Relaxed surfaces of S5Zr8N8Cu (R3m)

Miller indices refer to the conventional cell with roughly a = 3.6 Å, c = 171.5 Å. A slab's termination, or an adsorbate's site, needn't be the most stable one. Unless it was free, the lattice is the bulk crystal's, which may come from another functional.

A (0001) slab (2 Cu, 16 N, 10 S and 16 Zr atoms), relaxed in r2SCAN with the first 36 atoms held:
44
Lattice="3.6303 0 0 -1.8152 3.144 0 0 0 69.5739" pbc="T T F"
Zr 0 2.096 11.911
S 0 0 13.823
Zr 0 2.096 15.713
N 1.815 1.048 16.159
N 0 2.096 17.898
Zr 1.815 1.048 18.331
S 0 0 20.242
Zr 1.815 1.048 22.132
N 0 2.096 22.578
N 1.815 1.048 24.317
Zr 0 2.096 24.749
S 0 0 26.661
Zr 0 2.096 28.551
N 1.815 1.048 28.997
N 0 2.096 30.736
Zr 1.815 1.048 31.168
S 0 0 33.08
Zr 1.815 1.048 34.97
N 0 2.096 35.416
N 1.815 1.048 37.155
Zr 0 2.096 37.587
S 0 0 39.499
Zr 0 2.096 41.389
N 1.815 1.048 41.835
N 0 2.096 43.574
Zr 1.815 1.048 44.005
S 0 0 45.919
Zr 1.815 1.048 47.807
N 0 2.096 48.254
N 1.815 1.048 49.995
Zr 0 2.096 50.419
S 0 0 52.346
Zr 0 2.096 54.222
N 1.815 1.048 54.679
N 0 2.096 56.42
Zr 1.815 1.048 56.828
S 0 0 7.494
Zr 1.815 1.048 9.239
N 0 2.096 9.768
N 1.815 1.048 11.495
S 0 0 58.785
Cu 0 2.096 59.848
Cu 0 0 61.62
S 0 2.096 62.156

A (0001) slab (2 Cu, 16 N, 10 S and 16 Zr atoms), relaxed in r2SCAN with the first 21 atoms held:
44
Lattice="3.6303 0 0 -1.8152 3.144 0 0 0 69.5739" pbc="T T F"
S 0 0 6.233
Zr 1.815 1.048 7.979
N 0 2.096 8.511
N 1.815 1.048 10.223
Zr 0 2.096 10.661
S 0 0 12.573
Zr 0 2.096 14.463
N 1.815 1.048 14.909
N 0 2.096 16.648
Zr 1.815 1.048 17.081
S 0 0 18.992
Zr 1.815 1.048 20.882
N 0 2.096 21.328
N 1.815 1.048 23.067
Zr 0 2.096 23.499
S 0 0 25.411
Zr 0 2.096 27.301
N 1.815 1.048 27.747
N 0 2.096 29.486
Zr 1.815 1.048 29.918
S 0 0 31.83
Zr 1.815 1.048 33.72
N 0 2.096 34.164
N 1.815 1.048 35.902
Zr 0 2.096 36.336
S 0 0 38.244
Zr 0 2.096 40.135
N 1.815 1.048 40.579
N 0 2.096 42.317
Zr 1.815 1.048 42.751
S 0 0 44.658
Zr 1.815 1.048 46.55
N 0 2.096 46.994
N 1.815 1.048 48.732
Zr 0 2.096 49.167
S 0 0 51.074
Zr 0 2.096 52.967
N 1.815 1.048 53.411
N 0 2.096 55.142
Zr 1.815 1.048 55.579
S 0 0 57.519
Cu 0 2.096 58.583
Cu 0 0 60.342
S 0 2.096 60.888

A (0001) slab with H added as an adsorbate (6 Cu, 1 H, 48 N, 30 S and 48 Zr atoms), relaxed in r2SCAN with the first 69 atoms held:
133
Lattice="0 6.2879 0 -5.4455 3.144 0 0 0 69.5739" pbc="T T F"
S -3.63 2.096 6.177
S 0 2.096 6.177
S -1.815 5.24 6.177
Cu 0 0 6.726
Cu -1.815 3.144 6.726
Cu -3.63 6.288 6.726
Cu -3.63 2.096 8.483
Cu 0 2.096 8.483
Cu -1.815 5.24 8.483
S 0 0 9.543
S -1.815 3.144 9.543
S -3.63 6.288 9.543
Zr -1.815 1.048 11.496
Zr -3.63 4.192 11.496
Zr 0 4.192 11.496
N -3.63 2.096 11.904
N 0 2.096 11.904
N -1.815 5.24 11.904
N -1.815 1.048 13.645
N -3.63 4.192 13.645
N 0 4.192 13.645
Zr -3.63 2.096 14.101
Zr 0 2.096 14.101
Zr -1.815 5.24 14.101
S 0 0 15.978
S -1.815 3.144 15.978
S -3.63 6.288 15.978
Zr -3.63 2.096 17.905
Zr 0 2.096 17.905
Zr -1.815 5.24 17.905
N -1.815 1.048 18.329
N -3.63 4.192 18.329
N 0 4.192 18.329
N -3.63 2.096 20.07
N 0 2.096 20.07
N -1.815 5.24 20.07
Zr -1.815 1.048 20.517
Zr -3.63 4.192 20.517
Zr 0 4.192 20.517
S 0 0 22.405
S -1.815 3.144 22.405
S -3.63 6.288 22.405
Zr -1.815 1.048 24.319
Zr -3.63 4.192 24.319
Zr 0 4.192 24.319
N -3.63 2.096 24.75
N 0 2.096 24.75
N -1.815 5.24 24.75
N -1.815 1.048 26.489
N -3.63 4.192 26.489
N 0 4.192 26.489
Zr -3.63 2.096 26.935
Zr 0 2.096 26.935
Zr -1.815 5.24 26.935
S 0 0 28.825
S -1.815 3.144 28.825
S -3.63 6.288 28.825
Zr -3.63 2.096 30.737
Zr 0 2.096 30.737
Zr -1.815 5.24 30.737
N -1.815 1.048 31.169
N -3.63 4.192 31.169
N 0 4.192 31.169
N -3.63 2.096 32.908
N 0 2.096 32.908
N -1.815 5.24 32.908
Zr -1.815 1.048 33.354
Zr -3.63 4.192 33.354
Zr 0 4.192 33.354
S 0 0 35.241
S -1.815 3.144 35.241
S -3.63 6.288 35.241
Zr -1.815 1.048 37.156
Zr -3.63 4.192 37.156
Zr 0 4.192 37.156
N -3.63 2.096 37.586
N 0 2.096 37.586
N -1.815 5.24 37.586
N -1.815 1.048 39.325
N -3.63 4.192 39.325
N 0 4.192 39.325
Zr -3.63 2.096 39.775
Zr 0 2.096 39.775
Zr -1.815 5.24 39.775
S 0 0 41.658
S -1.815 3.144 41.658
S -3.63 6.288 41.658
Zr -3.63 2.096 43.576
Zr 0 2.096 43.576
Zr -1.815 5.24 43.576
N -1.815 1.048 44.005
N -3.63 4.192 44.005
N 0 4.192 44.005
N -3.631 2.096 45.743
N 0 2.096 45.743
N -1.815 5.24 45.743
Zr -1.816 1.048 46.195
Zr -3.63 4.192 46.195
Zr 0 4.192 46.195
S 0 0 48.076
S -1.815 3.144 48.074
S -3.63 6.288 48.074
Zr -1.814 1.047 49.998
Zr -3.631 4.191 49.998
Zr 0 4.193 49.998
N -3.628 2.095 50.424
N 0 2.099 50.424
N -1.817 5.239 50.424
N -1.812 1.046 52.161
N -3.634 4.19 52.161
N 0 4.196 52.161
Zr -3.628 2.094 52.62
Zr 0 2.099 52.62
Zr -1.818 5.238 52.62
S 0 0 54.499
S -1.815 3.144 54.481
S -3.63 6.288 54.481
Zr -3.642 2.103 56.435
Zr 0 2.082 56.435
Zr -1.803 5.247 56.435
N -1.843 1.064 56.84
N -3.602 4.208 56.84
N 0 4.159 56.84
N 0 2.041 58.573
N -3.678 2.124 58.573
N -1.767 5.268 58.573
Zr -1.88 1.086 59.101
Zr 0 4.117 59.101
Zr -3.565 4.23 59.101
S 0 0 60.833
S -1.815 3.144 60.839
S -3.63 6.288 60.839
H 0 0 62.174

A (0001) slab with H added as an adsorbate (6 Cu, 1 H, 48 N, 30 S and 48 Zr atoms), relaxed in r2SCAN with the first 69 atoms held:
133
Lattice="0 6.2879 0 -5.4455 3.144 0 0 0 69.5739" pbc="T T F"
S -3.63 2.096 6.177
S 0 2.096 6.177
S -1.815 5.24 6.177
Cu 0 0 6.726
Cu -1.815 3.144 6.726
Cu -3.63 6.288 6.726
Cu -3.63 2.096 8.483
Cu 0 2.096 8.483
Cu -1.815 5.24 8.483
S 0 0 9.543
S -1.815 3.144 9.543
S -3.63 6.288 9.543
Zr -1.815 1.048 11.496
Zr -3.63 4.192 11.496
Zr 0 4.192 11.496
N -3.63 2.096 11.904
N 0 2.096 11.904
N -1.815 5.24 11.904
N -1.815 1.048 13.645
N -3.63 4.192 13.645
N 0 4.192 13.645
Zr -3.63 2.096 14.101
Zr 0 2.096 14.101
Zr -1.815 5.24 14.101
S 0 0 15.978
S -1.815 3.144 15.978
S -3.63 6.288 15.978
Zr -3.63 2.096 17.905
Zr 0 2.096 17.905
Zr -1.815 5.24 17.905
N -1.815 1.048 18.329
N -3.63 4.192 18.329
N 0 4.192 18.329
N -3.63 2.096 20.07
N 0 2.096 20.07
N -1.815 5.24 20.07
Zr -1.815 1.048 20.517
Zr -3.63 4.192 20.517
Zr 0 4.192 20.517
S 0 0 22.405
S -1.815 3.144 22.405
S -3.63 6.288 22.405
Zr -1.815 1.048 24.319
Zr -3.63 4.192 24.319
Zr 0 4.192 24.319
N -3.63 2.096 24.75
N 0 2.096 24.75
N -1.815 5.24 24.75
N -1.815 1.048 26.489
N -3.63 4.192 26.489
N 0 4.192 26.489
Zr -3.63 2.096 26.935
Zr 0 2.096 26.935
Zr -1.815 5.24 26.935
S 0 0 28.825
S -1.815 3.144 28.825
S -3.63 6.288 28.825
Zr -3.63 2.096 30.737
Zr 0 2.096 30.737
Zr -1.815 5.24 30.737
N -1.815 1.048 31.169
N -3.63 4.192 31.169
N 0 4.192 31.169
N -3.63 2.096 32.908
N 0 2.096 32.908
N -1.815 5.24 32.908
Zr -1.815 1.048 33.354
Zr -3.63 4.192 33.354
Zr 0 4.192 33.354
S -5.444 3.144 35.241
S -1.814 3.144 35.24
S -3.629 6.288 35.24
Zr -1.813 1.049 37.155
Zr -3.628 4.193 37.155
Zr -5.444 7.337 37.155
N -3.628 2.097 37.586
N -5.443 5.241 37.586
N -1.813 5.241 37.586
N -1.813 1.049 39.324
N -3.628 4.193 39.324
N -5.443 7.337 39.324
Zr -3.628 2.097 39.773
Zr -5.443 5.241 39.773
Zr -1.813 5.241 39.773
S -5.442 3.145 41.658
S -1.812 3.145 41.658
S -3.627 6.289 41.658
Zr -3.626 2.098 43.575
Zr -5.442 5.242 43.575
Zr -1.811 5.242 43.575
N -1.811 1.05 44.004
N -3.626 4.194 44.004
N -5.441 7.337 44.004
N -3.626 2.098 45.742
N -5.441 5.241 45.742
N -1.811 5.242 45.742
Zr -1.811 1.05 46.193
Zr -3.626 4.194 46.193
Zr -5.441 7.337 46.193
S -5.44 3.146 48.076
S -1.81 3.146 48.074
S -3.625 6.29 48.074
Zr -1.808 1.05 49.995
Zr -3.625 4.194 49.996
Zr -5.44 7.34 49.995
N -3.622 2.097 50.422
N -5.44 5.245 50.422
N -1.812 5.241 50.422
N -1.806 1.049 52.16
N -3.627 4.193 52.161
N -5.439 7.342 52.16
Zr -3.621 2.097 52.616
Zr -5.44 5.246 52.616
Zr -1.812 5.241 52.617
S -5.44 3.147 54.499
S -1.807 3.147 54.481
S -3.623 6.292 54.481
Zr -3.633 2.104 56.428
Zr -5.439 5.233 56.428
Zr -1.795 5.251 56.432
N -1.831 1.065 56.837
N -3.597 4.21 56.833
N -5.438 7.313 56.837
N -3.663 2.125 58.566
N -5.437 5.195 58.567
N -1.769 5.266 58.578
Zr -1.85 1.084 59.091
Zr -3.582 4.22 59.061
Zr -5.431 7.285 59.093
S -1.827 3.15 60.821
S -3.625 6.288 60.82
S -0.202 6.153 60.988
H -4.538 3.581 61.519

A (0001) slab with OH added as an adsorbate (6 Cu, 1 H, 48 N, 1 O, 30 S and 48 Zr atoms), relaxed in r2SCAN with the first 69 atoms held:
134
Lattice="0 6.2879 0 -5.4455 3.144 0 0 0 69.5739" pbc="T T F"
S -3.63 2.096 6.177
S 0 2.096 6.177
S -1.815 5.24 6.177
Cu 0 0 6.726
Cu -1.815 3.144 6.726
Cu -3.63 6.288 6.726
Cu -3.63 2.096 8.483
Cu 0 2.096 8.483
Cu -1.815 5.24 8.483
S 0 0 9.543
S -1.815 3.144 9.543
S -3.63 6.288 9.543
Zr -1.815 1.048 11.496
Zr -3.63 4.192 11.496
Zr 0 4.192 11.496
N -3.63 2.096 11.904
N 0 2.096 11.904
N -1.815 5.24 11.904
N -1.815 1.048 13.645
N -3.63 4.192 13.645
N 0 4.192 13.645
Zr -3.63 2.096 14.101
Zr 0 2.096 14.101
Zr -1.815 5.24 14.101
S 0 0 15.978
S -1.815 3.144 15.978
S -3.63 6.288 15.978
Zr -3.63 2.096 17.905
Zr 0 2.096 17.905
Zr -1.815 5.24 17.905
N -1.815 1.048 18.329
N -3.63 4.192 18.329
N 0 4.192 18.329
N -3.63 2.096 20.07
N 0 2.096 20.07
N -1.815 5.24 20.07
Zr -1.815 1.048 20.517
Zr -3.63 4.192 20.517
Zr 0 4.192 20.517
S 0 0 22.405
S -1.815 3.144 22.405
S -3.63 6.288 22.405
Zr -1.815 1.048 24.319
Zr -3.63 4.192 24.319
Zr 0 4.192 24.319
N -3.63 2.096 24.75
N 0 2.096 24.75
N -1.815 5.24 24.75
N -1.815 1.048 26.489
N -3.63 4.192 26.489
N 0 4.192 26.489
Zr -3.63 2.096 26.935
Zr 0 2.096 26.935
Zr -1.815 5.24 26.935
S 0 0 28.825
S -1.815 3.144 28.825
S -3.63 6.288 28.825
Zr -3.63 2.096 30.737
Zr 0 2.096 30.737
Zr -1.815 5.24 30.737
N -1.815 1.048 31.169
N -3.63 4.192 31.169
N 0 4.192 31.169
N -3.63 2.096 32.908
N 0 2.096 32.908
N -1.815 5.24 32.908
Zr -1.815 1.048 33.354
Zr -3.63 4.192 33.354
Zr 0 4.192 33.354
S 0 0.001 35.251
S -1.815 3.145 35.251
S -3.63 6.289 35.251
Zr -1.815 1.05 37.155
Zr -3.63 4.194 37.155
Zr 0 4.194 37.155
N -3.63 2.098 37.592
N 0 2.098 37.592
N -1.815 5.242 37.592
N -1.815 1.051 39.331
N -3.63 4.194 39.331
N 0 4.195 39.331
Zr -3.63 2.098 39.772
Zr 0 2.099 39.772
Zr -1.815 5.243 39.772
S 0 0.003 41.671
S -1.815 3.147 41.671
S -3.63 6.291 41.67
Zr -3.63 2.101 43.573
Zr 0 2.1 43.573
Zr -1.815 5.244 43.573
N -1.816 1.052 44.012
N -3.63 4.197 44.012
N -5.445 7.34 44.012
N -3.63 2.101 45.751
N -0.001 2.1 45.751
N -1.814 5.244 45.751
Zr -1.816 1.052 46.19
Zr -3.63 4.197 46.19
Zr -5.445 7.34 46.19
S 0 0.005 48.092
S -1.815 3.149 48.092
S -3.63 6.293 48.087
Zr -1.813 1.054 49.992
Zr -3.63 4.195 49.992
Zr -0.002 4.198 49.992
N -3.63 2.096 50.43
N -5.441 5.248 50.431
N -1.82 5.248 50.431
N -1.808 1.058 52.169
N -3.63 4.189 52.169
N -0.007 4.201 52.169
Zr -5.439 5.249 52.609
Zr -1.822 5.249 52.609
Zr -3.63 8.382 52.608
S -5.445 3.152 54.521
S -1.816 3.152 54.521
S -3.63 6.292 54.486
Zr -3.63 2.122 56.401
Zr -0.02 2.093 56.416
Zr -1.796 5.237 56.416
N -5.41 7.316 56.843
N -1.85 7.316 56.843
N -3.63 4.257 56.856
N -3.63 2.169 58.54
N -0.06 2.066 58.607
N -1.755 5.21 58.607
Zr -3.63 4.25 59.019
Zr -5.377 7.311 59.011
Zr -1.884 7.311 59.011
O -3.63 6.325 60.194
S -1.853 2.88 60.991
S -5.407 9.168 60.991
H -3.63 6.257 61.155
S -3.63 3.547 61.892

A (0001) slab (6 Cu, 48 N, 30 S and 48 Zr atoms), relaxed in r2SCAN with the first 63 atoms held:
132
Lattice="0 6.2879 0 -5.4455 3.144 0 0 0 69.5739" pbc="T T F"
S 0 0 6.233
S -1.815 3.144 6.233
S -3.63 6.288 6.233
Zr -1.815 1.048 7.979
Zr -3.63 4.192 7.979
Zr 0 4.192 7.979
N -3.63 2.096 8.511
N 0 2.096 8.511
N -1.815 5.24 8.511
N -1.815 1.048 10.223
N -3.63 4.192 10.223
N 0 4.192 10.223
Zr -3.63 2.096 10.661
Zr 0 2.096 10.661
Zr -1.815 5.24 10.661
S 0 0 12.573
S -1.815 3.144 12.573
S -3.63 6.288 12.573
Zr -3.63 2.096 14.463
Zr 0 2.096 14.463
Zr -1.815 5.24 14.463
N -1.815 1.048 14.909
N -3.63 4.192 14.909
N 0 4.192 14.909
N -3.63 2.096 16.648
N 0 2.096 16.648
N -1.815 5.24 16.648
Zr -1.815 1.048 17.081
Zr -3.63 4.192 17.081
Zr 0 4.192 17.081
S 0 0 18.992
S -1.815 3.144 18.992
S -3.63 6.288 18.992
Zr -1.815 1.048 20.882
Zr -3.63 4.192 20.882
Zr 0 4.192 20.882
N -3.63 2.096 21.328
N 0 2.096 21.328
N -1.815 5.24 21.328
N -1.815 1.048 23.067
N -3.63 4.192 23.067
N 0 4.192 23.067
Zr -3.63 2.096 23.499
Zr 0 2.096 23.499
Zr -1.815 5.24 23.499
S 0 0 25.411
S -1.815 3.144 25.411
S -3.63 6.288 25.411
Zr -3.63 2.096 27.301
Zr 0 2.096 27.301
Zr -1.815 5.24 27.301
N -1.815 1.048 27.747
N -3.63 4.192 27.747
N 0 4.192 27.747
N -3.63 2.096 29.486
N 0 2.096 29.486
N -1.815 5.24 29.486
Zr -1.815 1.048 29.918
Zr -3.63 4.192 29.918
Zr 0 4.192 29.918
S 0 0 31.83
S -1.815 3.144 31.83
S -3.63 6.288 31.83
Zr -1.816 1.049 33.722
Zr -3.632 4.193 33.722
Zr -0.001 4.193 33.722
N -3.632 2.097 34.166
N -0.001 2.097 34.166
N -1.816 5.241 34.166
N -1.817 1.049 35.905
N -3.632 4.193 35.905
N -0.002 4.193 35.905
Zr -3.632 2.097 36.34
Zr -0.002 2.097 36.34
Zr -1.817 5.241 36.34
S -0.003 0.003 38.247
S -1.819 3.146 38.247
S -3.634 6.29 38.247
Zr -3.635 2.1 40.141
Zr -0.005 2.1 40.141
Zr -1.82 5.243 40.141
N -1.82 1.051 40.585
N -3.635 4.196 40.585
N -0.005 4.196 40.585
N -3.636 2.1 42.323
N -0.006 2.1 42.323
N -1.821 5.244 42.323
Zr -1.821 1.052 42.758
Zr -3.636 4.196 42.758
Zr -0.005 4.196 42.758
S -0.007 0.005 44.665
S -1.822 3.149 44.666
S -3.637 6.293 44.665
Zr -1.823 1.054 46.56
Zr -3.638 4.198 46.56
Zr -0.008 4.198 46.56
N -3.639 2.101 47.003
N -0.007 2.101 47.003
N -1.823 5.247 47.003
N -1.824 1.055 48.741
N -3.638 4.197 48.741
N -0.01 4.197 48.741
Zr -3.64 2.101 49.177
Zr -0.007 2.101 49.177
Zr -1.824 5.247 49.177
S -0.009 0.007 51.082
S -1.824 3.151 51.087
S -3.64 6.294 51.082
Zr -3.637 2.105 52.979
Zr -0.013 2.105 52.979
Zr -1.825 5.243 52.979
N -3.647 4.203 53.423
N -0.003 4.203 53.423
N -1.825 7.335 53.423
N -3.631 2.109 55.154
N -0.02 2.109 55.153
N -1.825 5.236 55.154
Zr -3.651 4.205 55.592
Zr 0 4.205 55.592
Zr -1.825 7.331 55.592
S -0.012 0.011 57.532
S -3.645 6.294 57.532
S -1.823 3.15 57.552
Cu -5.417 5.224 58.586
Cu -1.826 5.289 58.565
Cu -3.677 8.371 58.565
Cu -1.83 3.154 60.051
S -3.6 2.134 60.848
S -1.831 5.196 60.848
S -0.068 2.136 60.869
Cu -0.016 0.012 60.974
Cu -3.648 6.298 60.97
